Relaxed structures from a DFT study of the gas-phase reaction WCl5 + cyclo[NHSiH2NHSiH2] → W(NHSiH2NHSiH2Cl)Cl4; second reactant: a molecular model of a silazane ring of two Si, surface modeled: silicon nitride

They can include metastable forms and fragments. Learned potentials proposed many of the starting structures.

A free molecule (5 Cl, 6 H, 2 N, 2 Si and 1 W atoms, doublet), relaxed in ωB97X-D3(BJ):
16
pbc="F F F"
W 0.636 -0.132 2.307
Cl -0.296 -2.015 3.25
Cl 0.303 1.028 4.212
Cl 2.396 -1.301 1.546
Cl 1.487 1.806 1.319
N -0.817 -0.07 1.107
H -1.5 -0.815 1.22
Si -1.042 0.941 -0.33
H -2.281 0.395 -0.939
H -1.205 2.347 0.078
N 0.198 0.732 -1.497
H 1.084 1.172 -1.283
Si 0.244 -0.586 -2.591
H 1.439 -0.47 -3.45
H -1.013 -0.646 -3.364
Cl 0.365 -2.385 -1.585
